Relaxed structures from a DFT study of Sc on Ta's site in Ta2O5 (C2/c)

They can include metastable forms and reference structures, such as a clean host or a free molecule. Learned potentials proposed many of the starting structures, and made any amorphous part.

A periodic cell (O50ScTa19, charge -2), relaxed in r2SCAN:
70
Lattice="6.4114 -7.3006 0.0282 -7.7548 -2.4335 5.341 -5.068 -7.3006 -5.3974" pbc="T T T"
Ta -0.717 -13.434 -4.123
O -5.482 -6.912 -4.054
Ta -3.627 -10.997 -3.947
Sc -3.639 -6.12 -3.949
O -1.796 -14.951 -3.374
O -1.783 -10.083 -3.392
O 2.07 -11.84 -2.815
O -4.296 -9.461 -2.847
O -7.168 -9.992 -2.582
O -0.766 -7.569 -2.55
O -0.754 -12.44 -2.546
O -3.275 -11.812 -2.027
O 3.134 -9.368 -1.987
O -3.267 -6.964 -1.933
Ta -7.848 -8.488 -1.462
O -6.09 -12.612 -1.397
Ta -1.457 -10.973 -1.446
O -6.073 -7.787 -1.353
Ta -1.474 -6.058 -1.448
Ta 2.09 -10.923 -1.275
O 0.311 -10.211 -1.334
Ta -4.289 -8.487 -1.286
O 0.328 -5.37 -1.332
Ta -4.355 -13.441 -1.243
Ta 2.103 -6.055 -1.244
O -8.845 -11.841 -0.752
O -2.425 -14.242 -0.696
O -2.457 -9.39 -0.693
O 3.95 -6.949 -0.676
O -2.463 -4.509 -0.69
O -4.981 -14.877 -0.278
O -4.961 -9.993 -0.153
O 1.453 -7.59 -0.158
O -4.968 -5.123 -0.152
O 1.441 -2.721 -0.13
O -7.847 -14.335 0.106
O -1.434 -11.888 0.147
O -7.826 -9.46 0.101
O -1.432 -7.023 0.143
O -1.446 -2.168 0.123
O -10.295 -10.159 0.582
O -3.951 -12.504 0.67
O -3.958 -7.644 0.686
O 2.43 -5.215 0.674
O -3.948 -2.767 0.699
Ta -8.555 -10.957 1.218
Ta -2.109 -8.535 1.232
Ta -8.539 -6.111 1.23
O -6.745 -11.67 1.286
O -6.748 -6.8 1.32
O -0.347 -4.365 1.334
Ta -2.129 -3.663 1.251
Ta -4.985 -10.97 1.405
O -0.335 -9.242 1.351
Ta 1.442 -8.516 1.441
Ta -4.977 -6.088 1.415
O -3.126 -10.069 1.993
O -9.482 -7.614 2.006
O -3.119 -5.217 1.982
O -5.643 -9.463 2.523
O 0.78 -6.996 2.498
O -5.619 -4.609 2.546
O -2.108 -7.57 2.808
O -8.515 -5.109 2.784
O -4.621 -6.963 3.35
O -4.62 -2.084 3.352
Ta -2.783 -10.924 3.932
Ta -2.769 -6.07 3.936
O -1.004 -10.222 4.023
Ta -5.642 -3.62 4.133

A periodic cell (O50ScTa19), relaxed in r2SCAN:
70
Lattice="6.4114 -7.3006 0.0282 -7.7548 -2.4335 5.341 -5.068 -7.3006 -5.3974" pbc="T T T"
Ta -0.767 -13.431 -4.143
Ta -3.616 -10.975 -3.957
O -5.554 -6.947 -4.048
Sc -3.7 -6.318 -4.037
O -1.828 -14.955 -3.364
O -1.759 -10.069 -3.385
O 2.825 -11.795 -2.884
O -4.288 -9.456 -2.857
O -0.83 -7.441 -2.665
O -7.179 -9.985 -2.56
O -0.747 -12.474 -2.538
O -3.222 -11.81 -2.025
O 3.129 -9.341 -1.956
O -3.289 -6.98 -1.919
Ta -1.461 -10.948 -1.535
O 0.43 -10.357 -1.495
Ta -7.85 -8.463 -1.476
O -6.114 -12.615 -1.395
Ta -1.513 -6.127 -1.355
O 0.276 -5.375 -1.372
Ta -4.305 -8.511 -1.272
O -6.077 -7.785 -1.35
Ta -4.396 -13.437 -1.191
Ta 2.051 -6.043 -1.241
Ta 2.196 -10.875 -1.101
O -8.847 -11.846 -0.763
O -2.421 -9.393 -0.705
O 3.923 -6.953 -0.677
O -2.453 -14.248 -0.626
O -2.428 -4.538 -0.594
O -5.023 -14.875 -0.269
O 1.426 -7.587 -0.155
O -4.939 -5.189 -0.225
O 1.447 -2.742 -0.157
O -4.953 -10.005 -0.146
O -7.863 -14.332 0.121
O -7.807 -9.461 0.079
O -1.375 -11.79 0.169
O -1.404 -7.057 0.195
O -1.457 -2.19 0.157
O -10.29 -10.19 0.528
O -3.942 -12.461 0.631
O -3.966 -2.789 0.637
O -3.948 -7.672 0.696
O 2.414 -5.216 0.666
Ta -8.526 -10.939 1.149
Ta -8.493 -5.907 1.146
O -6.746 -11.694 1.306
Ta -2.128 -8.596 1.266
O -6.796 -6.799 1.305
Ta -2.07 -3.7 1.307
Ta -5.008 -10.942 1.441
O -0.337 -9.27 1.35
Ta -4.992 -6.123 1.389
O -0.316 -4.399 1.382
Ta 1.392 -8.453 1.484
O -3.134 -10.094 2.015
O -3.138 -5.227 1.981
O -9.932 -7.366 2.173
O -5.672 -9.448 2.514
O 0.751 -6.977 2.512
O -5.63 -4.616 2.475
O -2.115 -7.597 2.819
O -8.526 -5.098 2.799
O -4.648 -6.967 3.335
O -4.628 -2.093 3.326
Ta -2.788 -6.101 3.924
Ta -2.783 -10.919 3.985
O -0.995 -10.233 4.044
Ta -5.636 -3.652 4.075

A periodic cell (O50ScTa19, charge -1, atomic moments summing to 0.8 μB), relaxed in r2SCAN:
70
Lattice="6.4114 -7.3006 0.0282 -7.7548 -2.4335 5.341 -5.068 -7.3006 -5.3974" pbc="T T T"
Ta -0.721 -13.438 -4.114
Ta -3.621 -10.955 -3.982
O -5.491 -6.911 -4.046
Sc -3.632 -6.189 -3.837
O -1.803 -14.948 -3.361
O -1.78 -10.077 -3.39
O 2.061 -11.838 -2.827
O -4.288 -9.45 -2.842
O -7.166 -10.009 -2.571
O -0.768 -7.566 -2.55
O -0.767 -12.43 -2.539
O -3.265 -11.771 -2.039
O 3.146 -9.378 -1.981
O -3.261 -6.975 -1.897
Ta -7.833 -8.522 -1.483
O -6.069 -12.678 -1.355
Ta -1.407 -10.941 -1.439
Ta -1.447 -6.07 -1.429
Ta -4.283 -13.306 -1.329
Ta 2.115 -10.939 -1.278
O 0.341 -10.195 -1.316
Ta -4.293 -8.506 -1.257
O -6.08 -7.788 -1.344
O 0.338 -5.358 -1.321
Ta 2.103 -6.057 -1.233
O -2.543 -14.292 -0.683
O -8.842 -11.844 -0.749
O -2.453 -9.393 -0.683
O 3.951 -6.946 -0.659
O -2.454 -4.515 -0.682
O -4.919 -14.892 -0.275
O -4.965 -10.011 -0.151
O -4.961 -5.132 -0.158
O 1.434 -2.706 -0.16
O 1.455 -7.58 -0.142
O -7.829 -14.344 0.116
O -1.451 -11.926 0.11
O -7.831 -9.459 0.1
O -1.445 -2.17 0.131
O -1.426 -7.027 0.16
O -10.293 -10.155 0.573
O -3.957 -12.511 0.662
O -3.959 -7.654 0.701
O 2.433 -5.193 0.677
O -3.942 -2.769 0.703
Ta -8.546 -10.958 1.213
Ta -2.109 -8.538 1.246
Ta -2.122 -3.679 1.243
O -6.746 -11.669 1.297
O -6.761 -6.796 1.311
Ta -8.559 -6.112 1.258
Ta -4.984 -10.973 1.424
O -0.332 -9.243 1.356
Ta 1.445 -8.533 1.438
Ta -4.988 -6.09 1.411
O -0.334 -4.358 1.354
O -3.128 -10.074 2
O -9.49 -7.62 2.029
O -3.113 -5.222 1.988
O -5.643 -9.468 2.535
O 0.782 -6.989 2.512
O -5.617 -4.609 2.537
O -2.102 -7.578 2.823
O -8.506 -5.104 2.794
O -4.62 -2.083 3.342
O -4.616 -6.961 3.358
Ta -2.782 -10.916 3.945
Ta -2.792 -6.092 3.94
O -1.003 -10.213 4.028
Ta -5.641 -3.604 4.114

A periodic cell (O120ScTa47, charge -2), relaxed in r2SCAN:
168
Lattice="-12.8228 0 -0.0563 -3.7247 7.3006 -10.7666 -3.7247 -7.3006 -10.7666" pbc="T T T"
O -7.886 0.391 -20.184
O -10.61 -0.355 -19.531
O -13.118 0.254 -18.996
O -15.986 -0.283 -18.736
O -12.084 -2.1 -18.181
O -18.483 0.327 -18.121
Ta -10.244 -1.191 -17.611
Ta -16.682 1.232 -17.637
O -8.468 -0.501 -17.49
O -14.885 1.922 -17.505
Ta -6.684 -1.191 -17.419
Ta -13.118 1.224 -17.423
O -17.666 -2.101 -16.883
O -11.253 0.342 -16.859
O -17.673 2.786 -16.871
O -7.349 -2.71 -16.297
O -13.752 -0.284 -16.301
O -7.355 2.165 -16.284
O -10.249 -2.172 -16.043
O -16.653 0.266 -16.043
O -10.245 2.695 -16.022
O -12.75 -2.8 -15.504
O -12.754 2.082 -15.487
O -6.349 -0.361 -15.449
Ta -10.9 -3.674 -14.921
O -15.548 -1.954 -14.852
Ta -17.316 -1.231 -14.947
Ta -10.916 1.188 -14.915
Ta -17.335 3.634 -14.937
O -9.125 -4.383 -14.833
O -9.134 0.486 -14.821
O -15.554 2.928 -14.837
Ta -7.35 -3.668 -14.729
Ta -13.765 -1.268 -14.726
Ta -7.36 1.191 -14.727
Ta -13.779 3.637 -14.743
O -11.927 -0.351 -14.186
O -11.91 4.499 -14.181
O -5.521 -2.783 -14.149
O -5.515 2.08 -14.139
O -14.413 -4.57 -13.701
O -8.032 -2.171 -13.612
O -14.447 0.26 -13.636
O -8.023 2.696 -13.603
O -14.406 5.123 -13.627
O -17.324 -5.132 -13.379
O -10.893 -2.715 -13.352
O -17.327 -0.277 -13.367
O -17.328 4.597 -13.362
O -10.905 2.145 -13.341
O -7.013 -4.524 -12.786
O -13.399 -2.082 -12.824
O -7.018 0.341 -12.773
O -13.416 2.761 -12.807
O -7.012 5.214 -12.77
Ta -11.581 -6.066 -12.23
O -9.805 -5.357 -12.156
Ta -5.17 -3.627 -12.197
O -16.237 -2.892 -12.185
Ta -11.622 -1.236 -12.226
O -9.822 -0.505 -12.152
Ta -5.174 1.223 -12.2
O -16.22 1.929 -12.157
Ta -11.572 3.653 -12.229
Ta -5.165 6.106 -12.193
Ta -14.439 1.225 -12.07
O -9.797 4.365 -12.138
Ta -8.032 -6.06 -12.034
Ta -14.505 -3.73 -12.034
Ta -8.058 -1.201 -12.044
Ta -8.022 3.668 -12.037
Ta -14.428 6.118 -12.04
O -12.57 -4.521 -11.491
O -6.196 -2.089 -11.46
O -12.605 0.341 -11.486
O -6.187 2.772 -11.46
O -12.573 5.181 -11.518
O -15.128 -5.159 -11.088
O -15.116 4.563 -10.977
O -8.705 -2.698 -10.92
O -15.109 -0.273 -10.947
O -8.697 2.156 -10.927
O -8.702 7.028 -10.93
O -11.55 -7.036 -10.668
O -11.578 -2.163 -10.65
O -11.575 2.687 -10.656
O -5.184 -4.599 -10.634
O -5.177 0.263 -10.628
O -5.174 5.121 -10.636
O -14.022 6.854 -10.193
O -7.724 -5.208 -10.118
O -14.096 -2.786 -10.128
O -7.687 -0.352 -10.097
O -14.092 2.079 -10.12
O -7.684 4.514 -10.094
Ta -12.281 6.077 -9.553
Ta -5.799 -6.137 -9.519
Ta -12.27 -3.695 -9.534
Ta -5.849 -1.25 -9.52
Ta -12.253 1.189 -9.545
Ta -5.844 3.627 -9.514
O -10.479 5.35 -9.471
Sc -15.123 -6.133 -9.367
O -10.481 -4.375 -9.448
Ta -8.705 -3.688 -9.357
O -4.069 -1.942 -9.425
Ta -15.108 -1.253 -9.384
O -10.476 0.482 -9.448
Ta -8.702 1.191 -9.358
O -4.067 2.92 -9.419
Ta -15.112 3.63 -9.394
Ta -8.721 6.065 -9.357
O -13.212 -5.194 -8.755
O -6.863 -2.785 -8.778
O -13.273 -0.349 -8.806
O -6.858 2.079 -8.781
O -13.267 4.5 -8.806
O -9.368 2.699 -8.252
O -3.009 -4.538 -8.216
O -9.371 -2.165 -8.238
O -2.959 0.262 -8.215
O -2.948 5.131 -8.22
O -12.248 -2.688 -7.978
O -5.846 -0.275 -7.954
O -12.254 2.152 -7.973
O -5.853 -5.139 -7.937
O -5.841 4.592 -7.948
O -8.376 -4.531 -7.41
O -14.761 -2.075 -7.436
O -8.352 0.342 -7.415
O -14.765 2.77 -7.439
Ta -12.918 -1.209 -6.859
Ta -12.928 3.664 -6.865
Ta -6.502 -3.659 -6.84
O -11.145 -0.494 -6.758
Ta -6.511 1.225 -6.833
O -11.149 4.364 -6.77
Ta -2.968 -3.644 -6.672
O -4.753 -2.914 -6.713
Ta -9.365 -1.209 -6.668
O -4.734 1.931 -6.743
Ta -9.372 3.659 -6.676
Ta -2.956 1.225 -6.646
O -7.536 -2.097 -6.095
O -13.94 0.344 -6.119
O -7.525 2.771 -6.106
O -10.049 -2.708 -5.554
O -10.031 2.139 -5.588
O -3.627 -0.273 -5.528
O -12.924 -2.164 -5.283
O -6.508 0.258 -5.269
O -12.925 2.695 -5.295
O -2.61 -2.77 -4.66
O -9.02 -0.351 -4.727
O -2.612 2.082 -4.7
Ta -7.193 -1.248 -4.15
Ta -13.595 1.194 -4.175
O -11.818 0.49 -4.082
O -5.409 -1.945 -4.048
Ta -3.635 -1.239 -3.955
Ta -10.045 1.214 -3.988
O -1.786 -0.346 -3.371
O -8.187 2.078 -3.425
O -4.296 0.266 -2.84
O -7.186 -0.276 -2.586
O -9.69 0.348 -2.059
O -12.485 -0.503 -1.404
O -2.471 0.343 -0.698

A periodic cell (O120ScTa47), relaxed in r2SCAN:
168
Lattice="-12.8228 0 -0.0563 -3.7247 7.3006 -10.7666 -3.7247 -7.3006 -10.7666" pbc="T T T"
O -7.951 0.374 -20.167
O -10.64 -0.359 -19.531
O -13.132 0.259 -19.003
O -16.042 -0.142 -18.839
O -12.092 -2.094 -18.181
O -18.502 0.325 -18.098
Ta -10.252 -1.193 -17.605
O -8.475 -0.506 -17.481
Ta -16.707 1.178 -17.541
O -14.918 1.919 -17.54
Ta -6.698 -1.208 -17.403
Ta -13.14 1.225 -17.434
O -17.666 -2.092 -16.867
O -11.26 0.351 -16.866
O -17.616 2.783 -16.781
O -7.3 2.133 -16.357
O -7.356 -2.717 -16.283
O -13.766 -0.266 -16.297
O -10.257 -2.162 -16.03
O -16.621 0.243 -15.989
O -10.218 2.723 -16.041
O -12.759 -2.784 -15.499
O -12.731 2.09 -15.508
O -6.336 -0.362 -15.434
Ta -10.919 -3.66 -14.917
Ta -17.345 -1.281 -14.902
Ta -10.895 1.212 -14.948
Ta -17.237 3.625 -14.894
O -9.149 -4.386 -14.824
O -15.56 -1.969 -14.836
O -9.115 0.509 -14.85
O -15.497 2.908 -14.812
Ta -13.719 3.652 -14.762
Ta -7.382 -3.678 -14.714
Ta -13.795 -1.267 -14.725
Ta -7.34 1.205 -14.743
O -11.919 -0.333 -14.187
O -11.898 4.515 -14.192
O -5.537 -2.803 -14.129
O -5.497 2.101 -14.142
O -14.419 -4.573 -13.675
O -14.409 5.134 -13.668
O -8.037 -2.168 -13.606
O -14.443 0.269 -13.633
O -8.002 2.718 -13.643
O -17.337 -5.136 -13.354
O -17.336 -0.286 -13.352
O -10.894 2.158 -13.365
O -10.9 -2.703 -13.338
O -17.312 4.623 -13.35
O -7.032 -4.524 -12.771
O -13.395 -2.073 -12.823
O -7.021 0.354 -12.791
O -13.398 2.779 -12.816
O -7.003 5.222 -12.797
Ta -11.621 -1.158 -12.313
Ta -11.6 -6.054 -12.234
Ta -5.189 -3.637 -12.173
O -16.259 -2.889 -12.181
O -9.823 -0.482 -12.174
Ta -5.175 1.231 -12.199
O -16.226 1.95 -12.174
Ta -11.553 3.655 -12.235
O -9.782 4.377 -12.154
Ta -5.165 6.127 -12.188
O -9.827 -5.332 -12.148
Ta -14.441 1.259 -12.081
Ta -8.012 3.668 -12.055
Ta -14.431 6.099 -12.08
Ta -8.067 -6.046 -12.02
Ta -14.534 -3.723 -12.015
Ta -8.052 -1.188 -12.043
O -6.209 -2.085 -11.46
O -12.606 0.363 -11.498
O -6.185 2.783 -11.467
O -12.564 5.19 -11.522
O -12.594 -4.519 -11.419
O -15.158 -5.142 -11.051
O -15.109 4.564 -10.993
O -8.73 -2.683 -10.916
O -15.122 -0.227 -10.945
O -8.693 2.162 -10.948
O -8.719 7.03 -10.935
O -11.546 -7.039 -10.686
O -11.56 2.702 -10.66
O -5.195 -4.593 -10.602
O -11.545 -2.057 -10.639
O -5.18 0.271 -10.627
O -5.183 5.139 -10.637
O -14.097 -2.714 -10.162
O -14.023 6.845 -10.227
O -7.755 -5.203 -10.119
O -7.688 -0.341 -10.102
O -14.084 2.104 -10.125
O -7.687 4.523 -10.109
Ta -12.236 -3.47 -9.627
Ta -12.268 6.069 -9.583
Sc -15.189 -6.312 -9.45
Ta -5.865 -6.137 -9.525
Ta -5.852 -1.237 -9.52
O -10.476 0.499 -9.452
Ta -12.251 1.211 -9.543
Ta -5.843 3.638 -9.518
O -10.488 5.346 -9.451
O -10.54 -4.352 -9.438
Ta -8.739 -3.668 -9.355
O -4.064 -1.932 -9.426
Ta -15.127 -1.185 -9.379
Ta -8.704 1.209 -9.368
O -4.064 2.938 -9.423
Ta -15.11 3.647 -9.398
Ta -8.72 6.059 -9.36
O -6.871 -2.786 -8.792
O -13.271 -0.32 -8.795
O -6.857 2.091 -8.787
O -13.264 4.532 -8.796
O -13.665 -4.927 -8.587
O -15.06 -4.497 -8.322
O -9.37 2.711 -8.257
O -9.377 -2.151 -8.242
O -2.97 0.303 -8.214
O -2.947 5.154 -8.229
O -12.261 -2.647 -7.972
O -12.25 2.173 -7.971
O -5.859 -5.16 -7.94
O -5.846 -0.272 -7.949
O -5.848 4.602 -7.95
O -8.362 -4.522 -7.412
O -14.762 -2.019 -7.409
O -8.348 0.358 -7.422
O -14.766 2.792 -7.436
Ta -6.509 -3.658 -6.871
O -4.64 -3.051 -6.866
Ta -12.924 3.677 -6.858
Ta -12.906 -1.163 -6.833
Ta -6.515 1.244 -6.84
O -11.153 4.391 -6.766
Ta -9.35 -1.186 -6.67
O -11.128 -0.472 -6.746
O -4.737 1.953 -6.738
Ta -9.38 3.667 -6.679
Ta -2.961 1.263 -6.635
Ta -2.856 -3.557 -6.508
O -7.502 -2.086 -6.117
O -13.938 0.37 -6.112
O -7.534 2.782 -6.1
O -10.022 -2.705 -5.576
O -10.042 2.155 -5.581
O -3.619 -0.265 -5.531
O -12.919 -2.155 -5.269
O -6.505 0.278 -5.273
O -12.928 2.714 -5.281
O -2.607 -2.775 -4.73
O -9.011 -0.34 -4.73
O -2.622 2.087 -4.69
Ta -7.182 -1.219 -4.157
Ta -13.593 1.216 -4.166
O -5.395 -1.937 -4.086
O -11.824 0.497 -4.075
Ta -10.053 1.225 -3.986
Ta -3.654 -1.171 -3.927
O -1.791 -0.337 -3.375
O -8.203 2.095 -3.41
O -4.332 0.292 -2.857
O -7.175 -0.258 -2.589
O -9.691 0.349 -2.06
O -12.479 -0.485 -1.383
O -2.497 0.353 -0.71

A periodic cell (O120ScTa47, charge -1, atomic moments summing to 0.8 μB), relaxed in r2SCAN:
168
Lattice="-12.8228 0 -0.0563 -3.7247 7.3006 -10.7666 -3.7247 -7.3006 -10.7666" pbc="T T T"
O -7.88 0.402 -20.198
O -10.605 -0.353 -19.536
O -13.108 0.273 -19.016
O -15.987 -0.27 -18.742
O -12.085 -2.09 -18.185
O -18.478 0.328 -18.104
Ta -10.238 -1.187 -17.612
Ta -16.656 1.239 -17.624
O -8.461 -0.498 -17.491
Ta -13.095 1.253 -17.454
O -14.871 1.943 -17.516
Ta -6.682 -1.201 -17.405
O -17.66 -2.097 -16.878
O -11.253 0.351 -16.87
O -17.664 2.791 -16.877
O -7.349 -2.714 -16.296
O -13.763 -0.267 -16.348
O -7.345 2.168 -16.297
O -10.244 -2.164 -16.041
O -16.638 0.271 -16.038
O -10.238 2.708 -16.037
O -12.749 -2.778 -15.506
O -12.749 2.089 -15.501
O -6.339 -0.359 -15.443
Ta -10.902 -3.664 -14.924
Ta -17.311 -1.228 -14.94
Ta -10.904 1.206 -14.929
Ta -17.329 3.64 -14.94
O -9.127 -4.372 -14.825
O -15.532 -1.94 -14.838
Ta -13.757 -1.219 -14.781
O -9.127 0.497 -14.828
O -15.55 2.934 -14.848
Ta -13.775 3.641 -14.753
Ta -7.348 -3.67 -14.726
Ta -7.35 1.202 -14.735
O -11.918 -0.342 -14.192
O -11.91 4.507 -14.19
O -5.506 -2.784 -14.144
O -5.507 2.084 -14.144
O -14.412 -4.545 -13.711
O -14.43 0.275 -13.651
O -8.018 -2.163 -13.615
O -8.015 2.7 -13.609
O -14.408 5.126 -13.631
O -17.317 -5.14 -13.372
O -10.907 -2.696 -13.357
O -17.315 -0.278 -13.359
O -10.9 2.156 -13.351
O -17.325 4.605 -13.368
O -7.007 -4.522 -12.779
O -13.401 -2.052 -12.834
O -7.001 0.349 -12.778
O -13.41 2.769 -12.815
O -7.011 5.22 -12.777
Ta -11.573 -6.101 -12.253
O -9.819 -5.347 -12.155
Ta -5.185 -3.649 -12.194
Ta -11.561 -1.189 -12.232
Ta -5.162 1.234 -12.201
O -16.207 1.939 -12.164
Ta -11.568 3.661 -12.233
Ta -5.166 6.109 -12.196
Ta -14.413 -3.582 -12.138
O -16.21 -2.96 -12.141
O -9.788 -0.477 -12.141
Ta -14.431 1.235 -12.077
O -9.793 4.372 -12.143
Ta -8.041 -6.065 -12.033
Ta -8.019 -1.195 -12.046
Ta -8.018 3.673 -12.043
Ta -14.434 6.116 -12.048
O -12.686 -4.569 -11.488
O -6.179 -2.088 -11.463
O -12.59 0.347 -11.494
O -6.18 2.778 -11.462
O -12.573 5.191 -11.518
O -15.047 -5.18 -11.1
O -15.098 -0.272 -10.961
O -15.113 4.573 -10.975
O -8.696 -2.69 -10.935
O -8.691 2.163 -10.93
O -8.706 7.031 -10.935
O -11.551 -7.032 -10.674
O -11.592 -2.19 -10.697
O -11.572 2.696 -10.661
O -5.16 -4.608 -10.631
O -5.17 0.272 -10.63
O -5.173 5.129 -10.637
O -14.023 6.875 -10.199
O -7.712 -5.2 -10.121
O -14.094 -2.778 -10.142
O -7.675 -0.345 -10.099
O -14.088 2.085 -10.127
O -7.682 4.521 -10.097
Ta -12.283 6.078 -9.555
Ta -5.808 -6.139 -9.517
O -10.491 -4.359 -9.473
Ta -12.287 -3.685 -9.52
Ta -5.839 -1.237 -9.515
O -10.472 0.487 -9.456
Ta -12.247 1.2 -9.546
Ta -5.841 3.634 -9.517
O -10.482 5.359 -9.471
Ta -8.709 -3.677 -9.374
O -4.061 -1.934 -9.427
Ta -15.105 -1.24 -9.389
Ta -8.697 1.197 -9.363
O -4.064 2.927 -9.419
Ta -15.109 3.635 -9.394
Ta -8.719 6.065 -9.361
Sc -15.12 -6.183 -9.274
O -6.858 -2.775 -8.787
O -13.267 -0.341 -8.812
O -6.856 2.086 -8.781
O -13.265 4.51 -8.807
O -13.216 -5.189 -8.746
O -9.372 -2.158 -8.254
O -9.367 2.704 -8.254
O -3.007 -4.53 -8.234
O -2.953 0.271 -8.22
O -2.941 5.141 -8.219
O -12.242 -2.68 -7.98
O -12.25 2.16 -7.974
O -5.849 -5.135 -7.943
O -5.838 -0.267 -7.948
O -5.84 4.599 -7.949
O -8.367 -4.51 -7.427
O -14.753 -2.073 -7.445
O -8.349 0.347 -7.417
O -14.763 2.777 -7.439
Ta -6.491 -3.643 -6.854
Ta -12.921 -1.193 -6.857
Ta -12.923 3.668 -6.863
O -11.143 -0.485 -6.766
Ta -6.511 1.235 -6.834
O -11.147 4.375 -6.769
Ta -2.957 -3.641 -6.681
O -4.74 -2.906 -6.724
Ta -9.368 -1.204 -6.682
O -4.734 1.942 -6.741
Ta -9.371 3.669 -6.683
Ta -2.959 1.234 -6.65
O -7.53 -2.086 -6.101
O -13.939 0.353 -6.121
O -7.526 2.782 -6.102
O -10.042 -2.7 -5.562
O -10.031 2.153 -5.585
O -3.624 -0.265 -5.531
O -12.922 -2.155 -5.287
O -6.51 0.268 -5.267
O -12.922 2.701 -5.293
O -2.607 -2.766 -4.673
O -9.019 -0.344 -4.736
O -2.609 2.086 -4.699
Ta -7.183 -1.257 -4.171
Ta -13.592 1.197 -4.176
O -5.405 -1.941 -4.056
O -11.814 0.497 -4.085
Ta -3.627 -1.236 -3.963
Ta -10.037 1.203 -4.003
O -1.788 -0.341 -3.377
O -8.195 2.09 -3.422
O -4.301 0.272 -2.843
O -7.189 -0.283 -2.592
O -9.7 0.351 -2.073
O -12.486 -0.496 -1.41
O -2.476 0.348 -0.704

A periodic cell (O50ScTa19), relaxed in HSE06:
70
Lattice="6.4114 -7.3006 0.0282 -7.7548 -2.4335 5.341 -5.068 -7.3006 -5.3974" pbc="T T T"
Ta -0.772 -13.428 -4.149
O -5.552 -6.905 -4.053
Ta -3.612 -10.971 -3.95
Sc -3.692 -6.317 -4.023
O -1.827 -14.949 -3.354
O -1.754 -10.058 -3.381
O 2.836 -11.824 -2.871
O -4.275 -9.459 -2.841
O -0.85 -7.431 -2.685
O -0.754 -12.459 -2.56
O -7.194 -9.978 -2.586
O -3.21 -11.803 -2.035
O 3.132 -9.355 -1.966
O -3.291 -6.994 -1.926
Ta -1.463 -10.951 -1.549
O 0.439 -10.377 -1.485
Ta -7.849 -8.469 -1.482
O -6.118 -12.646 -1.39
O -6.076 -7.816 -1.356
Ta -1.52 -6.132 -1.361
O 0.275 -5.409 -1.371
Ta -4.299 -8.52 -1.265
Ta -4.398 -13.451 -1.172
Ta 2.052 -6.049 -1.235
Ta 2.197 -10.876 -1.096
O -8.845 -11.851 -0.754
O -2.42 -9.399 -0.698
O 3.927 -6.964 -0.672
O -2.446 -14.255 -0.618
O -2.426 -4.547 -0.588
O -5.005 -14.874 -0.254
O -4.924 -5.181 -0.204
O -4.944 -9.998 -0.125
O 1.441 -7.578 -0.13
O 1.461 -2.734 -0.134
O -7.879 -14.34 0.1
O -7.827 -9.465 0.059
O -1.469 -2.198 0.136
O -1.384 -11.792 0.152
O -1.422 -7.062 0.175
O -10.292 -10.186 0.52
O -3.943 -12.458 0.626
O -3.968 -2.785 0.62
O -3.949 -7.667 0.687
O 2.407 -5.207 0.658
Ta -8.531 -10.93 1.146
Ta -8.486 -5.894 1.132
O -6.747 -11.66 1.305
Ta -2.134 -8.592 1.263
O -6.786 -6.768 1.3
Ta -2.071 -3.699 1.299
Ta -5.006 -10.937 1.446
O -0.341 -9.239 1.354
Ta -4.983 -6.118 1.394
O -0.316 -4.372 1.384
Ta 1.39 -8.44 1.498
O -3.132 -10.086 2.021
O -3.133 -5.219 1.987
O -9.956 -7.365 2.184
O -5.658 -9.46 2.536
O 0.764 -6.982 2.533
O -5.613 -4.627 2.496
O -2.131 -7.59 2.801
O -8.539 -5.088 2.775
O -4.653 -6.976 3.328
O -4.632 -2.099 3.321
Ta -2.795 -6.104 3.921
Ta -2.788 -10.927 3.979
O -0.996 -10.264 4.048
Ta -5.633 -3.659 4.079

A periodic cell (O50ScTa19, charge -1, net moment 1 μB), relaxed in HSE06:
70
Lattice="6.4114 -7.3006 0.0282 -7.7548 -2.4335 5.341 -5.068 -7.3006 -5.3974" pbc="T T T"
Ta -0.728 -13.43 -4.117
Ta -3.616 -10.948 -3.978
O -5.49 -6.866 -4.05
Sc -3.625 -6.189 -3.826
O -1.801 -14.942 -3.353
O -1.78 -10.069 -3.384
O 2.077 -11.846 -2.807
O -4.275 -9.452 -2.827
O -0.783 -12.421 -2.559
O -7.184 -9.998 -2.584
O -0.785 -7.559 -2.57
O -3.275 -11.784 -2.043
O 3.144 -9.385 -1.99
O -3.266 -6.981 -1.908
Ta -7.837 -8.522 -1.478
Ta -1.411 -10.948 -1.444
Ta -1.45 -6.077 -1.433
Ta -4.255 -13.304 -1.332
O -6.06 -12.73 -1.345
Ta 2.118 -10.947 -1.272
O 0.34 -10.227 -1.313
Ta -4.289 -8.512 -1.254
O -6.077 -7.817 -1.346
O 0.338 -5.391 -1.321
Ta 2.107 -6.062 -1.227
O -2.551 -14.308 -0.671
O -8.839 -11.852 -0.742
O -2.453 -9.4 -0.676
O 3.953 -6.956 -0.654
O -2.452 -4.522 -0.674
O -4.904 -14.898 -0.27
O -4.951 -10.005 -0.133
O 1.468 -7.575 -0.126
O -4.947 -5.126 -0.137
O 1.443 -2.704 -0.143
O -7.842 -14.35 0.095
O -1.467 -11.93 0.091
O -7.841 -9.465 0.083
O -1.439 -7.032 0.143
O -1.458 -2.175 0.112
O -10.295 -10.148 0.564
O -3.96 -12.505 0.661
O -3.959 -7.645 0.694
O 2.427 -5.185 0.672
O -3.941 -2.761 0.698
Ta -8.555 -10.949 1.205
Ta -2.114 -8.532 1.242
Ta -8.56 -6.109 1.246
Ta -2.125 -3.671 1.243
O -6.747 -11.636 1.299
O -6.759 -6.762 1.309
Ta -4.984 -10.965 1.428
O -0.332 -9.209 1.357
Ta 1.45 -8.529 1.439
Ta -4.986 -6.083 1.418
O -0.336 -4.323 1.358
O -3.127 -10.067 2.007
O -9.488 -7.609 2.033
O -3.108 -5.213 1.993
O 0.797 -6.99 2.524
O -5.629 -9.473 2.554
O -5.601 -4.614 2.557
O -2.115 -7.571 2.808
O -8.523 -5.099 2.77
O -4.625 -2.088 3.335
O -4.617 -6.97 3.353
Ta -2.784 -10.924 3.939
Ta -2.801 -6.095 3.936
O -1.001 -10.247 4.025
Ta -5.636 -3.612 4.122
